Relaxed structures from a DFT study of these cases:
- AsH3 adsorbed on amorphous SiO2 with 4.1 OH per nm²
- the reaction AsH3 → AsH2* + H* (with the H going to the surface's O, opening one of the surface's Si-O bonds) on amorphous SiO2 with 4.1 OH per nm²
- the reaction O-H* + AsH3 → O-AsH2* + H2 on amorphous SiO2 with 4.1 OH per nm²

They can include metastable forms and reference structures, such as a clean host or a free molecule. Learned potentials proposed many of the starting structures, and made any amorphous part.

A slab (AsH15O60Si29), relaxed in r2SCAN+rVV10 with the first 34 atoms held:
105
Lattice="12.0481 0 0 -0.1842 12.0409 0 0 0 27.5" pbc="T T F"
H 6.495 8.504 6
H 1.397 2.37 6.221
H 5.891 4.253 6.189
H 11.44 11.547 6.236
O 0.269 11.59 6.618
O 0.771 2.226 6.933
O 8.161 3.645 7.092
H 10.634 4.226 7.212
Si 6.606 3.958 7.436
Si 6.571 8.685 7.449
Si 0.771 0.764 7.654
O 7.192 10.182 7.744
H 2.94 4.14 7.884
Si 9.444 3.98 8.027
O 5.941 2.668 8.148
O 7.549 7.546 8.092
O 5.076 8.57 8.086
O 2.237 0.405 8.21
O 6.488 5.182 8.481
O 9.145 0.083 8.704
O 11.695 0.874 8.784
O 9.067 5.368 8.81
O 3.884 10.753 8.875
O 9.703 2.679 8.951
Si 7.654 6.183 8.968
Si 7.948 10.878 9
Si 3.326 0.06 9.346
Si 10.2 1.178 9.301
Si 4.285 9.267 9.312
O 8.806 9.659 9.647
O 2.968 8.441 9.835
O 6.863 11.426 10.101
O 5.329 9.28 10.562
O 2.308 11.819 10.685
Si 3.018 4.298 9.328
O 3.021 5.894 9.456
O 4.471 1.164 9.661
Si 5.367 2.514 9.67
O 4.384 3.745 9.989
O 1.806 3.602 10.153
O 7.32 6.42 10.535
Si 2.854 7.019 10.571
O 6.532 2.623 10.808
O 10.354 1.098 10.903
Si 9.195 9.472 11.215
O 1.411 6.777 11.276
O 11.73 3.281 11.55
O 10.68 9.998 11.5
O 4.135 7.03 11.579
Si 1.297 3.313 11.665
O 9 7.959 11.714
Si 7.107 11.493 11.705
O 9.045 3.18 11.783
Si 10.455 2.364 11.917
Si 4.961 8.403 11.912
O 7.97 0.862 12.031
Si 7.61 2.434 12.01
Si 7.654 7.081 11.966
Si 2.009 0.28 12.139
O 8.176 10.36 12.105
O 1.949 1.915 12.207
O 0.332 11.785 12.372
O 6.407 7.999 12.491
O 1.695 4.568 12.65
Si 1.178 6.12 12.746
O 5.863 11.331 12.726
O 3.965 9.261 12.846
Si 11.427 10.573 12.811
O 7.936 6.047 13.167
O 11.714 6.143 13.345
O 2.761 11.626 13.27
O 10.738 1.828 13.407
O 0.233 9.314 13.356
O 7.125 2.755 13.519
O 1.967 7.171 13.715
O 10.367 11.22 13.881
Si 3.368 10.277 13.956
Si 1.171 8.451 14.366
H 8 10.385 14.449
Si 5.951 11.281 14.379
Si 10.302 0.698 14.469
Si 8.241 6.454 14.727
O 9.7 7.195 14.742
O 8.746 0.939 14.804
Si 11.19 6.603 14.838
Si 7.382 1.854 14.875
H 1.858 2.062 14.887
O 2.28 9.499 14.882
O 7.132 10.262 14.853
O 4.57 10.681 14.938
O 6.226 0.73 14.957
H 7.017 8.319 15.137
O 7.107 7.383 15.371
O 0.145 7.76 15.418
O 8.37 5.101 15.622
H 3.13 3.671 15.708
O 11.251 0.938 15.763
O 11.101 5.321 15.831
As 1.703 3.201 15.857
H 11.845 4.691 15.878
H 9.286 4.931 15.906
H 7.564 3.702 16.066
O 7.312 2.763 16.181
H 11.094 0.416 16.552
H 1.998 2.352 17.07

A slab (AsH15O60Si29), relaxed in r2SCAN+rVV10 with the first 34 atoms held:
105
Lattice="12.0481 0 0 -0.1842 12.0409 0 0 0 27.5" pbc="T T F"
H 6.495 8.504 6
H 1.397 2.37 6.221
H 5.891 4.253 6.189
H 11.44 11.547 6.236
O 0.269 11.59 6.618
O 0.771 2.226 6.933
O 8.161 3.645 7.092
H 10.634 4.226 7.212
Si 6.606 3.958 7.436
Si 6.571 8.685 7.449
Si 0.771 0.764 7.654
O 7.192 10.182 7.744
H 2.94 4.14 7.884
Si 9.444 3.98 8.027
O 5.941 2.668 8.148
O 7.549 7.546 8.092
O 5.076 8.57 8.086
O 2.237 0.405 8.21
O 6.488 5.182 8.481
O 9.145 0.083 8.704
O 11.695 0.874 8.784
O 9.067 5.368 8.81
O 3.884 10.753 8.875
O 9.703 2.679 8.951
Si 7.654 6.183 8.968
Si 7.948 10.878 9
Si 3.326 0.06 9.346
Si 10.2 1.178 9.301
Si 4.285 9.267 9.312
O 8.806 9.659 9.647
O 2.968 8.441 9.835
O 6.863 11.426 10.101
O 5.329 9.28 10.562
O 2.308 11.819 10.685
Si 3.016 4.297 9.329
O 3.02 5.893 9.457
O 4.472 1.163 9.661
Si 5.367 2.514 9.669
O 4.382 3.744 9.99
O 1.803 3.603 10.155
O 7.32 6.421 10.535
Si 2.854 7.019 10.571
O 6.533 2.623 10.804
O 10.35 1.093 10.903
Si 9.197 9.473 11.215
O 1.411 6.776 11.275
O 10.682 9.997 11.5
O 11.729 3.27 11.558
O 4.135 7.029 11.579
Si 1.297 3.311 11.667
O 9 7.96 11.714
Si 7.105 11.491 11.705
O 9.045 3.176 11.786
Si 10.452 2.355 11.923
Si 4.96 8.403 11.912
O 7.962 0.862 12.042
Si 7.607 2.436 12.01
Si 7.654 7.083 11.965
Si 2.011 0.28 12.14
O 8.179 10.363 12.104
O 1.955 1.916 12.21
O 0.334 11.787 12.371
O 6.407 8.001 12.49
O 1.691 4.568 12.652
Si 1.176 6.121 12.745
O 5.862 11.322 12.725
O 3.964 9.26 12.846
Si 11.428 10.575 12.81
O 7.935 6.048 13.167
O 11.711 6.145 13.341
O 2.763 11.625 13.271
O 10.728 1.815 13.413
O 0.233 9.316 13.358
O 7.115 2.769 13.515
O 1.964 7.171 13.716
O 10.372 11.227 13.877
Si 3.367 10.276 13.958
Si 1.169 8.453 14.369
Si 5.948 11.283 14.378
Si 10.287 0.688 14.485
H 8.01 10.406 14.487
Si 8.237 6.459 14.726
O 9.698 7.193 14.744
O 8.737 0.968 14.822
Si 11.188 6.603 14.835
O 6.215 0.738 14.945
Si 7.364 1.868 14.871
H 1.898 2.068 14.88
O 2.281 9.496 14.883
O 7.132 10.273 14.862
O 4.571 10.678 14.938
H 7.021 8.329 15.142
O 7.103 7.39 15.367
O 0.145 7.756 15.418
H 3.138 3.759 15.57
O 8.361 5.106 15.623
O 11.199 0.813 15.818
As 1.753 3.22 15.837
O 11.103 5.314 15.824
H 11.859 4.701 15.875
H 9.277 4.937 15.908
H 7.537 3.716 16.063
O 7.287 2.777 16.178
H 10.796 1.202 16.596
H 2.184 2.415 17.039

A slab (AsH15O60Si29), relaxed in r2SCAN+rVV10 with the first 34 atoms held:
105
Lattice="12.0481 0 0 -0.1842 12.0409 0 0 0 27.5" pbc="T T F"
H 6.495 8.504 6
H 1.397 2.37 6.221
H 5.891 4.253 6.189
H 11.44 11.547 6.236
O 0.269 11.59 6.618
O 0.771 2.226 6.933
O 8.161 3.645 7.092
H 10.634 4.226 7.212
Si 6.606 3.958 7.436
Si 6.571 8.685 7.449
Si 0.771 0.764 7.654
O 7.192 10.182 7.744
H 2.94 4.14 7.884
Si 9.444 3.98 8.027
O 5.941 2.668 8.148
O 7.549 7.546 8.092
O 5.076 8.57 8.086
O 2.237 0.405 8.21
O 6.488 5.182 8.481
O 9.145 0.083 8.704
O 11.695 0.874 8.784
O 9.067 5.368 8.81
O 3.884 10.753 8.875
O 9.703 2.679 8.951
Si 7.654 6.183 8.968
Si 7.948 10.878 9
Si 3.326 0.06 9.346
Si 10.2 1.178 9.301
Si 4.285 9.267 9.312
O 8.806 9.659 9.647
O 2.968 8.441 9.835
O 6.863 11.426 10.101
O 5.329 9.28 10.562
O 2.308 11.819 10.685
Si 3.019 4.297 9.328
O 3.02 5.893 9.456
O 4.471 1.164 9.661
Si 5.367 2.514 9.67
O 4.385 3.746 9.989
O 1.806 3.6 10.152
O 7.319 6.42 10.535
Si 2.854 7.019 10.571
O 6.53 2.622 10.81
O 10.352 1.096 10.902
Si 9.195 9.472 11.216
O 1.411 6.779 11.276
O 11.729 3.28 11.547
O 10.68 9.997 11.501
O 4.135 7.029 11.578
Si 1.296 3.312 11.663
O 9 7.959 11.714
Si 7.106 11.491 11.705
O 9.044 3.18 11.779
Si 10.454 2.364 11.915
Si 4.961 8.403 11.912
O 7.966 0.861 12.036
Si 7.61 2.434 12.011
Si 7.654 7.081 11.966
Si 2.008 0.28 12.139
O 8.177 10.361 12.104
O 1.948 1.915 12.209
O 0.33 11.786 12.371
O 6.407 7.999 12.491
O 1.693 4.568 12.649
Si 1.177 6.12 12.745
O 5.862 11.325 12.725
O 3.964 9.26 12.846
Si 11.426 10.574 12.812
O 7.937 6.046 13.167
O 11.713 6.145 13.342
O 2.759 11.625 13.271
O 10.735 1.83 13.405
O 0.233 9.316 13.358
O 7.13 2.759 13.522
O 1.966 7.171 13.714
O 10.367 11.223 13.882
Si 3.367 10.277 13.956
Si 1.17 8.451 14.366
Si 5.951 11.279 14.377
Si 10.305 0.702 14.471
H 8.008 10.4 14.481
Si 8.241 6.451 14.727
O 9.7 7.191 14.745
O 8.75 0.943 14.814
Si 11.19 6.601 14.837
Si 7.384 1.855 14.877
H 1.933 2.096 14.917
O 2.281 9.497 14.883
O 7.13 10.261 14.856
O 4.57 10.679 14.937
O 6.228 0.729 14.95
H 7.017 8.315 15.136
O 7.107 7.38 15.372
O 0.145 7.759 15.418
H 3.191 3.795 15.56
O 8.369 5.097 15.62
O 11.263 0.944 15.757
As 1.793 3.288 15.826
O 11.107 5.316 15.828
H 11.86 4.701 15.878
H 9.284 4.924 15.905
H 7.555 3.699 16.072
O 7.302 2.761 16.185
H 11.115 0.423 16.549
H 2.193 2.525 17.066

A slab (AsH15O60Si29), relaxed in r2SCAN+rVV10 with the first 34 atoms held:
105
Lattice="12.0481 0 0 -0.1842 12.0409 0 0 0 27.5" pbc="T T F"
H 6.495 8.504 6
H 1.397 2.37 6.221
H 5.891 4.253 6.189
H 11.44 11.547 6.236
O 0.269 11.59 6.618
O 0.771 2.226 6.933
O 8.161 3.645 7.092
H 10.634 4.226 7.212
Si 6.606 3.958 7.436
Si 6.571 8.685 7.449
Si 0.771 0.764 7.654
O 7.192 10.182 7.744
H 2.94 4.14 7.884
Si 9.444 3.98 8.027
O 5.941 2.668 8.148
O 7.549 7.546 8.092
O 5.076 8.57 8.086
O 2.237 0.405 8.21
O 6.488 5.182 8.481
O 9.145 0.083 8.704
O 11.695 0.874 8.784
O 9.067 5.368 8.81
O 3.884 10.753 8.875
O 9.703 2.679 8.951
Si 7.654 6.183 8.968
Si 7.948 10.878 9
Si 3.326 0.06 9.346
Si 10.2 1.178 9.301
Si 4.285 9.267 9.312
O 8.806 9.659 9.647
O 2.968 8.441 9.835
O 6.863 11.426 10.101
O 5.329 9.28 10.562
O 2.308 11.819 10.685
Si 3.018 4.298 9.328
O 3.019 5.894 9.457
O 4.471 1.164 9.661
Si 5.367 2.514 9.67
O 4.384 3.745 9.989
O 1.806 3.601 10.152
O 7.32 6.421 10.535
Si 2.854 7.019 10.572
O 6.531 2.623 10.809
O 10.354 1.097 10.902
Si 9.195 9.472 11.215
O 1.411 6.778 11.277
O 11.73 3.28 11.549
O 10.68 9.998 11.5
O 4.136 7.029 11.578
Si 1.297 3.313 11.663
O 9 7.959 11.714
Si 7.106 11.492 11.705
O 9.044 3.179 11.782
Si 10.454 2.364 11.916
Si 4.961 8.403 11.912
O 7.968 0.861 12.034
Si 7.61 2.434 12.011
Si 7.654 7.082 11.966
Si 2.009 0.28 12.139
O 8.177 10.36 12.104
O 1.95 1.915 12.207
O 0.333 11.785 12.374
O 6.407 7.999 12.491
O 1.695 4.568 12.649
Si 1.179 6.12 12.746
O 5.863 11.327 12.725
O 3.964 9.26 12.847
Si 11.426 10.573 12.812
O 7.937 6.046 13.166
O 11.715 6.141 13.346
O 2.763 11.627 13.27
O 10.738 1.828 13.407
O 0.231 9.314 13.358
O 7.126 2.756 13.521
O 1.967 7.172 13.716
O 10.367 11.222 13.881
Si 3.368 10.277 13.957
Si 1.17 8.452 14.367
Si 5.951 11.279 14.378
Si 10.303 0.7 14.471
H 8.001 10.386 14.453
Si 8.242 6.451 14.727
O 9.701 7.191 14.744
O 8.747 0.942 14.81
Si 11.191 6.6 14.839
Si 7.381 1.855 14.876
H 1.842 2.087 14.872
O 2.278 9.501 14.883
O 7.132 10.26 14.852
O 4.571 10.678 14.937
O 6.227 0.728 14.954
H 7.018 8.316 15.14
O 7.108 7.379 15.372
O 0.147 7.758 15.42
H 3.176 3.714 15.542
O 8.371 5.097 15.619
O 11.255 0.94 15.762
As 1.765 3.253 15.819
O 11.104 5.317 15.833
H 11.858 4.701 15.885
H 9.286 4.926 15.905
H 7.559 3.7 16.069
O 7.304 2.762 16.183
H 11.076 0.45 16.565
H 2.157 2.437 17.026

A slab (H12O60Si29), relaxed in r2SCAN+rVV10 with the first 34 atoms held:
101
Lattice="12.0481 0 0 -0.1842 12.0409 0 0 0 27.5" pbc="T T F"
H 6.495 8.504 6
H 1.397 2.37 6.221
H 5.891 4.253 6.189
H 11.44 11.547 6.236
O 0.269 11.59 6.618
O 0.771 2.226 6.933
O 8.161 3.645 7.092
H 10.634 4.226 7.212
Si 6.606 3.958 7.436
Si 6.571 8.685 7.449
Si 0.771 0.764 7.654
O 7.192 10.182 7.744
H 2.94 4.14 7.884
Si 9.444 3.98 8.027
O 5.941 2.668 8.148
O 7.549 7.546 8.092
O 5.076 8.57 8.086
O 2.237 0.405 8.21
O 6.488 5.182 8.481
O 9.145 0.083 8.704
O 11.695 0.874 8.784
O 9.067 5.368 8.81
O 3.884 10.753 8.875
O 9.703 2.679 8.951
Si 7.654 6.183 8.968
Si 7.948 10.878 9
Si 3.326 0.06 9.346
Si 10.2 1.178 9.301
Si 4.285 9.267 9.312
O 8.806 9.659 9.647
O 2.968 8.441 9.835
O 6.863 11.426 10.101
O 5.329 9.28 10.562
O 2.308 11.819 10.685
Si 3.017 4.295 9.329
O 3.017 5.892 9.454
O 4.471 1.164 9.66
Si 5.367 2.514 9.67
O 4.386 3.747 9.988
O 1.809 3.597 10.158
O 7.322 6.42 10.536
Si 2.854 7.018 10.568
O 6.529 2.622 10.811
O 10.352 1.095 10.902
Si 9.196 9.472 11.215
O 1.41 6.781 11.272
O 11.73 3.278 11.548
O 10.682 9.996 11.501
O 4.136 7.027 11.575
Si 1.298 3.309 11.669
O 9.001 7.959 11.715
Si 7.106 11.491 11.704
O 9.043 3.18 11.776
Si 10.452 2.364 11.913
Si 4.961 8.401 11.91
O 7.966 0.861 12.035
Si 7.609 2.434 12.011
Si 7.655 7.082 11.966
Si 2.011 0.28 12.142
O 8.178 10.361 12.104
O 1.947 1.914 12.217
O 0.335 11.781 12.372
O 6.407 7.998 12.49
O 1.688 4.569 12.651
Si 1.179 6.12 12.739
O 5.863 11.323 12.724
O 3.964 9.254 12.847
Si 11.427 10.572 12.812
O 7.94 6.049 13.169
O 11.713 6.141 13.342
O 2.765 11.62 13.268
O 10.728 1.83 13.404
O 0.228 9.311 13.363
O 7.133 2.757 13.523
O 1.964 7.17 13.712
O 10.369 11.22 13.883
Si 3.37 10.274 13.956
Si 1.173 8.45 14.366
Si 5.953 11.275 14.377
Si 10.305 0.699 14.471
H 8.008 10.396 14.461
Si 8.236 6.455 14.729
O 8.748 0.934 14.808
Si 11.195 6.602 14.831
O 9.703 7.181 14.756
O 6.228 0.725 14.95
Si 7.386 1.849 14.876
O 2.282 9.496 14.883
O 7.136 10.259 14.851
O 4.574 10.672 14.937
H 7.023 8.33 15.134
O 7.11 7.394 15.37
O 0.152 7.751 15.42
O 8.35 5.103 15.626
O 11.261 0.955 15.753
O 11.111 5.311 15.827
H 11.843 4.697 15.906
H 9.257 4.922 15.922
H 7.54 3.695 16.072
O 7.314 2.751 16.187
H 11.145 0.418 16.538

A slab (H12O60Si29), relaxed in r2SCAN+rVV10 with the first 34 atoms held:
101
Lattice="12.0481 0 0 -0.1842 12.0409 0 0 0 27.5" pbc="T T F"
H 6.495 8.504 6
H 1.397 2.37 6.221
H 5.891 4.253 6.189
H 11.44 11.547 6.235
O 0.269 11.591 6.618
O 0.771 2.226 6.933
O 8.161 3.645 7.092
H 10.633 4.226 7.212
Si 6.606 3.958 7.436
Si 6.571 8.685 7.449
Si 0.771 0.764 7.654
O 7.192 10.182 7.743
H 2.94 4.14 7.884
Si 9.444 3.98 8.027
O 5.941 2.668 8.148
O 7.549 7.546 8.092
O 5.076 8.57 8.086
O 2.237 0.405 8.21
O 6.488 5.182 8.481
O 9.145 0.083 8.704
O 11.695 0.874 8.784
O 9.067 5.368 8.81
O 3.884 10.753 8.875
O 9.703 2.679 8.951
Si 7.654 6.183 8.968
Si 7.948 10.878 9
Si 3.326 0.06 9.347
Si 10.2 1.178 9.301
Si 4.285 9.267 9.312
O 8.806 9.659 9.647
O 2.968 8.441 9.835
O 6.863 11.426 10.101
O 5.329 9.28 10.562
O 2.308 11.819 10.685
Si 3.018 4.295 9.329
O 3.018 5.892 9.453
O 4.471 1.165 9.66
Si 5.367 2.514 9.67
O 4.387 3.747 9.988
O 1.81 3.597 10.157
O 7.322 6.418 10.537
Si 2.855 7.018 10.567
O 6.53 2.622 10.809
O 10.351 1.095 10.902
Si 9.195 9.472 11.216
O 1.41 6.778 11.271
O 11.73 3.277 11.546
O 10.68 9.996 11.503
O 4.135 7.027 11.575
Si 1.298 3.308 11.669
O 9.001 7.96 11.716
Si 7.106 11.492 11.704
O 9.043 3.182 11.775
Si 10.452 2.365 11.912
Si 4.96 8.4 11.91
O 7.966 0.862 12.034
Si 7.609 2.435 12.01
Si 7.655 7.082 11.967
Si 2.01 0.279 12.143
O 8.178 10.362 12.105
O 1.947 1.913 12.218
O 0.334 11.78 12.372
O 6.407 7.998 12.489
O 1.688 4.567 12.651
Si 1.178 6.119 12.738
O 5.861 11.326 12.723
O 3.964 9.254 12.847
Si 11.427 10.572 12.814
O 7.94 6.053 13.173
O 11.712 6.139 13.339
O 2.763 11.619 13.269
O 10.728 1.832 13.403
O 0.226 9.31 13.365
O 7.132 2.757 13.522
O 1.963 7.17 13.709
O 10.369 11.221 13.885
Si 3.37 10.273 13.957
Si 1.172 8.448 14.366
H 8.005 10.395 14.447
Si 5.952 11.277 14.376
Si 10.305 0.7 14.47
Si 8.233 6.468 14.733
O 8.748 0.934 14.807
Si 11.194 6.598 14.83
O 9.704 7.184 14.761
O 7.137 10.262 14.848
O 6.228 0.727 14.95
Si 7.386 1.85 14.875
O 2.282 9.493 14.883
O 4.573 10.674 14.937
H 7.032 8.355 15.13
O 7.11 7.417 15.362
O 0.151 7.747 15.42
O 8.333 5.12 15.639
O 11.262 0.958 15.75
H 11.806 4.641 15.825
O 11.112 5.303 15.82
H 9.239 4.932 15.935
H 7.531 3.7 16.069
O 7.318 2.754 16.184
H 11.182 0.394 16.52

A slab (AsH15O60Si29), relaxed in r2SCAN+rVV10 with the first 34 atoms held:
105
Lattice="12.0481 0 0 -0.1842 12.0409 0 0 0 27.5" pbc="T T F"
H 6.495 8.504 6
H 1.397 2.37 6.221
H 5.891 4.253 6.189
H 11.44 11.547 6.236
O 0.269 11.59 6.618
O 0.771 2.226 6.933
O 8.161 3.645 7.092
H 10.634 4.226 7.212
Si 6.606 3.958 7.436
Si 6.571 8.685 7.449
Si 0.771 0.764 7.654
O 7.192 10.182 7.744
H 2.94 4.14 7.884
Si 9.444 3.98 8.027
O 5.941 2.668 8.148
O 7.549 7.546 8.092
O 5.076 8.57 8.086
O 2.237 0.405 8.21
O 6.488 5.182 8.481
O 9.145 0.083 8.704
O 11.695 0.874 8.784
O 9.067 5.368 8.81
O 3.884 10.753 8.875
O 9.703 2.679 8.951
Si 7.654 6.183 8.968
Si 7.948 10.878 9.001
Si 3.326 0.06 9.347
Si 10.2 1.178 9.301
Si 4.285 9.267 9.312
O 8.806 9.659 9.647
O 2.968 8.441 9.835
O 6.863 11.426 10.101
O 5.329 9.28 10.562
O 2.308 11.819 10.685
Si 2.981 4.29 9.341
O 2.887 5.877 9.526
O 4.462 1.176 9.66
Si 5.352 2.529 9.668
O 4.377 3.771 9.974
O 1.804 3.528 10.163
O 7.323 6.43 10.533
Si 2.84 7.038 10.621
O 6.505 2.633 10.823
O 10.352 1.078 10.903
Si 9.221 9.465 11.213
O 1.451 6.901 11.439
O 10.715 9.96 11.531
O 11.708 3.285 11.559
O 4.175 7.007 11.557
Si 1.283 3.306 11.685
O 9.005 7.958 11.724
Si 7.118 11.484 11.697
O 9.026 3.167 11.763
Si 10.437 2.36 11.892
Si 4.974 8.394 11.895
Si 7.585 2.443 12.021
Si 7.65 7.093 11.967
O 7.936 0.868 12.062
O 8.219 10.384 12.089
Si 2.032 0.253 12.162
O 1.864 1.88 12.241
O 6.423 8.038 12.483
O 0.436 11.603 12.517
O 1.694 4.582 12.636
O 5.871 11.27 12.696
Si 1.09 6.112 12.818
O 3.943 9.233 12.794
Si 11.4 10.481 12.904
O 11.554 5.927 13.118
O 7.867 6.06 13.175
O 2.921 11.701 13.224
O 10.726 1.809 13.391
O 7.13 2.782 13.542
O -0.041 9.175 13.629
Si 3.412 10.295 13.886
O 10.295 11.218 13.874
O 1.639 7.107 13.991
H 10.514 3.344 14.332
Si 5.978 11.255 14.342
H 8.094 10.522 14.416
Si 10.289 0.681 14.472
Si 10.837 5.578 14.535
O 10.039 4.159 14.552
Si 1.064 8.506 14.639
O 2.253 9.601 14.738
O 8.749 0.968 14.837
Si 8.093 6.438 14.766
O 7.238 10.339 14.823
O 6.204 0.721 14.878
Si 7.366 1.838 14.867
O 9.712 6.682 14.879
O 4.631 10.591 14.899
H 7.228 8.577 15.031
O 7.228 7.652 15.322
H 8.369 4.483 15.604
O -0.012 5.539 15.637
O 11.275 0.946 15.725
O 7.7 5.177 15.703
O 7.334 2.664 16.237
H 6.923 3.539 16.256
H 11.209 0.398 16.508
H 11.85 5.111 16.476
H 10.953 8.157 16.48
As 0.359 8.321 16.861
H 0.231 9.841 16.893

A slab (H12O60Si29), relaxed in r2SCAN+rVV10 with the first 34 atoms held:
101
Lattice="12.0481 0 0 -0.1842 12.0409 0 0 0 27.5" pbc="T T F"
H 6.495 8.504 6
H 1.397 2.37 6.221
H 5.891 4.253 6.189
H 11.44 11.547 6.236
O 0.269 11.59 6.618
O 0.771 2.226 6.933
O 8.161 3.645 7.092
H 10.634 4.226 7.212
Si 6.606 3.958 7.436
Si 6.571 8.685 7.449
Si 0.771 0.764 7.654
O 7.192 10.182 7.744
H 2.94 4.14 7.884
Si 9.444 3.98 8.027
O 5.941 2.668 8.148
O 7.549 7.546 8.092
O 5.076 8.57 8.086
O 2.237 0.405 8.21
O 6.488 5.182 8.481
O 9.145 0.083 8.704
O 11.695 0.874 8.784
O 9.067 5.368 8.81
O 3.884 10.753 8.875
O 9.703 2.679 8.951
Si 7.654 6.183 8.968
Si 7.948 10.878 9
Si 3.326 0.06 9.346
Si 10.2 1.178 9.301
Si 4.285 9.267 9.312
O 8.806 9.659 9.647
O 2.968 8.441 9.835
O 6.863 11.426 10.101
O 5.329 9.28 10.562
O 2.308 11.819 10.685
Si 3.016 4.295 9.329
O 3.014 5.892 9.456
O 4.471 1.165 9.66
Si 5.367 2.515 9.67
O 4.385 3.748 9.988
O 1.809 3.595 10.157
O 7.322 6.419 10.536
Si 2.854 7.019 10.569
O 6.528 2.624 10.812
O 10.352 1.095 10.902
Si 9.196 9.472 11.215
O 1.41 6.782 11.275
O 11.73 3.277 11.549
O 10.683 9.995 11.5
O 4.137 7.026 11.574
Si 1.298 3.309 11.67
O 9.001 7.959 11.715
Si 7.107 11.491 11.705
O 9.043 3.18 11.775
Si 10.452 2.364 11.913
Si 4.961 8.4 11.91
O 7.965 0.862 12.034
Si 7.609 2.434 12.011
Si 7.655 7.082 11.965
Si 2.011 0.28 12.142
O 8.18 10.362 12.103
O 1.947 1.913 12.218
O 0.335 11.78 12.373
O 6.407 7.998 12.49
O 1.689 4.569 12.65
Si 1.18 6.119 12.741
O 5.864 11.321 12.725
O 3.963 9.254 12.846
Si 11.429 10.571 12.812
O 7.939 6.049 13.169
O 11.715 6.141 13.346
O 2.765 11.62 13.268
O 10.726 1.829 13.404
O 0.231 9.309 13.36
O 7.136 2.757 13.524
O 1.966 7.168 13.715
O 10.371 11.217 13.884
Si 3.371 10.274 13.955
Si 1.175 8.451 14.365
Si 5.954 11.275 14.377
Si 10.307 0.697 14.47
H 8.015 10.409 14.485
Si 8.236 6.456 14.729
O 8.749 0.928 14.808
Si 11.196 6.604 14.834
O 9.704 7.18 14.756
O 6.229 0.726 14.949
Si 7.388 1.847 14.876
O 2.282 9.497 14.882
O 7.136 10.26 14.854
O 4.575 10.671 14.936
H 7.026 8.333 15.132
O 7.111 7.397 15.368
O 0.152 7.754 15.421
O 8.347 5.104 15.626
O 11.262 0.953 15.752
O 11.112 5.318 15.835
H 9.252 4.923 15.929
H 11.859 4.727 15.951
H 7.54 3.693 16.071
O 7.32 2.748 16.188
H 11.169 0.394 16.525

A slab (AsH13O60Si29), relaxed in r2SCAN+rVV10 with the first 34 atoms held:
103
Lattice="12.0481 0 0 -0.1842 12.0409 0 0 0 27.5" pbc="T T F"
H 6.495 8.504 6
H 1.397 2.37 6.221
H 5.891 4.253 6.189
H 11.44 11.547 6.236
O 0.269 11.59 6.618
O 0.771 2.226 6.933
O 8.161 3.645 7.092
H 10.634 4.226 7.212
Si 6.606 3.958 7.436
Si 6.571 8.685 7.449
Si 0.771 0.764 7.654
O 7.192 10.182 7.744
H 2.94 4.14 7.884
Si 9.444 3.98 8.027
O 5.941 2.668 8.148
O 7.549 7.546 8.092
O 5.076 8.57 8.086
O 2.237 0.405 8.21
O 6.488 5.182 8.481
O 9.145 0.083 8.704
O 11.695 0.874 8.784
O 9.067 5.368 8.81
O 3.884 10.753 8.875
O 9.703 2.679 8.951
Si 7.654 6.183 8.968
Si 7.948 10.878 9
Si 3.326 0.06 9.346
Si 10.2 1.178 9.301
Si 4.285 9.267 9.312
O 8.806 9.659 9.647
O 2.968 8.441 9.835
O 6.863 11.426 10.101
O 5.329 9.28 10.562
O 2.308 11.819 10.685
Si 3.012 4.29 9.33
O 2.998 5.885 9.466
O 4.471 1.165 9.661
Si 5.366 2.515 9.67
O 4.384 3.747 9.988
O 1.804 3.573 10.146
O 7.319 6.418 10.535
Si 2.846 7.021 10.573
O 6.533 2.624 10.806
O 10.352 1.092 10.902
Si 9.197 9.47 11.214
O 1.403 6.796 11.283
O 10.686 9.986 11.498
O 11.734 3.269 11.566
O 4.133 7.027 11.575
Si 1.303 3.303 11.665
O 8.998 7.958 11.713
Si 7.107 11.49 11.705
O 9.048 3.175 11.783
Si 10.455 2.353 11.924
Si 4.959 8.4 11.91
O 7.962 0.862 12.041
Si 7.61 2.436 12.009
Si 7.652 7.082 11.964
Si 2.013 0.276 12.144
O 8.182 10.363 12.102
O 1.952 1.911 12.225
O 0.337 11.775 12.371
O 6.405 7.998 12.489
O 1.71 4.573 12.624
Si 1.183 6.117 12.746
O 5.864 11.321 12.725
O 3.964 9.254 12.848
Si 11.43 10.565 12.809
O 7.933 6.049 13.169
O 2.767 11.619 13.271
O 10.723 1.81 13.414
O 11.722 6.12 13.358
O 0.229 9.305 13.365
O 7.124 2.767 13.517
O 1.968 7.167 13.719
O 10.368 11.217 13.869
Si 3.371 10.272 13.959
Si 1.174 8.448 14.372
Si 5.951 11.282 14.377
Si 10.289 0.675 14.482
H 8.018 10.418 14.5
Si 8.239 6.47 14.722
O 9.707 7.193 14.734
O 8.741 0.957 14.824
Si 11.194 6.598 14.841
O 6.22 0.737 14.944
Si 7.372 1.864 14.87
H 0.594 3.576 14.913
O 2.285 9.492 14.886
O 7.136 10.274 14.862
O 4.575 10.674 14.938
H 7.032 8.35 15.133
O 7.116 7.412 15.364
O 0.155 7.746 15.427
O 8.359 5.122 15.629
O 11.212 0.782 15.807
O 11.116 5.323 15.849
H 9.267 4.976 15.944
H 7.542 3.716 16.057
H 1.557 5.135 16.086
O 7.307 2.774 16.178
As 0.401 4.161 16.306
H 10.851 1.212 16.584
